Relaxed crystal structures

LiBa3SbO6 (R-3c), relaxed in r2SCAN:
{"group": "R-3c", "cell": {"a": 10.308, "c": 11.57}, "sites": [["Li", "6a", 0, 0, 0.25], ["Ba", "18e", 0.3503, 0, 0.25], ["Sb", "6b", 0, 0, 0], ["O", "36f", 0.0176, 0.1652, 0.3963]]}

Ba3AgSbO6 (R-3c), relaxed in r2SCAN:
{"group": "R-3c", "cell": {"a": 10.215, "c": 12.314}, "sites": [["Ag", "6a", 0, 0, 0.25], ["Ba", "18e", 0.3474, 0, 0.25], ["Sb", "6b", 0, 0, 0], ["O", "36f", 0.0161, 0.1688, 0.405]]}

Sr2IrSbO6 (P21/c), relaxed in r2SCAN:
{"group": "P2_1/n", "cell": {"a": 5.669, "b": 5.625, "c": 7.974, "beta": 89.86}, "sites": [["Ir", "2a", 0, 0, 0], ["Sb", "2d", 0, 0, 0.5], ["Sr", "4e", 0.5058, 0.9667, 0.2512], ["O", "4e", 0.0731, 0.0092, 0.2554], ["O", "4e", 0.7068, 0.2177, 0.0378], ["O", "4e", 0.2199, 0.2913, 0.9618]]}

Ba2BiSbO6 (C2/m), relaxed in r2SCAN:
{"group": "I2/m", "cell": {"a": 6.098, "b": 6.046, "c": 8.544, "beta": 90.29}, "sites": [["Bi", "2a", 0, 0, 0], ["Sb", "2c", 0, 0, 0.5], ["Ba", "4i", 0.5031, 0, 0.2489], ["O", "4i", 0.0561, 0, 0.2691], ["O", "8j", 0.2704, 0.2665, 0.9701]]}

La2AgSbO6 (P21/c), relaxed in r2SCAN:
{"group": "P2_1/n", "cell": {"a": 5.738, "b": 6.169, "c": 8.164, "beta": 92.3}, "sites": [["Sb", "2a", 0, 0, 0], ["Ag", "2d", 0, 0, 0.5], ["La", "4e", 0.522, 0.9347, 0.2469], ["O", "4e", 0.13, 0.0653, 0.2251], ["O", "4e", 0.7121, 0.162, 0.0507], ["O", "4e", 0.1507, 0.2723, 0.9217]]}

LiCu2SbO4 (C2/c), relaxed in r2SCAN:
{"group": "C2/c", "cell": {"a": 12.024, "b": 6.188, "c": 5.254, "beta": 105.61}, "sites": [["Sb", "4e", 0, 0.1431, 0.25], ["Li", "4e", 0, 0.6089, 0.25], ["Cu", "8f", 0.2506, 0.1251, 0.7402], ["O", "8f", 0.0902, 0.1051, 0.633], ["O", "8f", 0.0928, 0.6369, 0.6487]]}

Sr4ScIrSb2O12 (R-3), relaxed in r2SCAN:
{"group": "R-3", "cell": {"a": 5.711, "c": 27.35}, "sites": [["Ir", "3a", 0, 0, 0], ["Sc", "3b", 0, 0, 0.5], ["Sb", "6c", 0, 0, 0.2501], ["Sr", "6c", 0, 0, 0.1222], ["Sr", "6c", 0, 0, 0.3731], ["O", "18f", 0.3438, 0.2379, 0.0415], ["O", "18f", 0.9903, 0.4413, 0.1238]]}

TlSbO3 (P-31c), relaxed in r2SCAN:
{"group": "P-31c", "cell": {"a": 5.338, "c": 14.824}, "sites": [["Sb", "2a", 0, 0, 0.25], ["Sb", "2c", "1/3", "2/3", 0.25], ["Tl", "4f", "1/3", "2/3", 0.5721], ["O", "12i", 0.0477, 0.3333, 0.3249]]}

PbSb2O6 (P-31m), relaxed in r2SCAN:
{"group": "P-31m", "cell": {"a": 5.324, "c": 5.414}, "sites": [["Pb", "1a", 0, 0, 0], ["Sb", "2d", "1/3", "2/3", 0.5], ["O", "6k", 0.3792, 0, 0.2956]]}
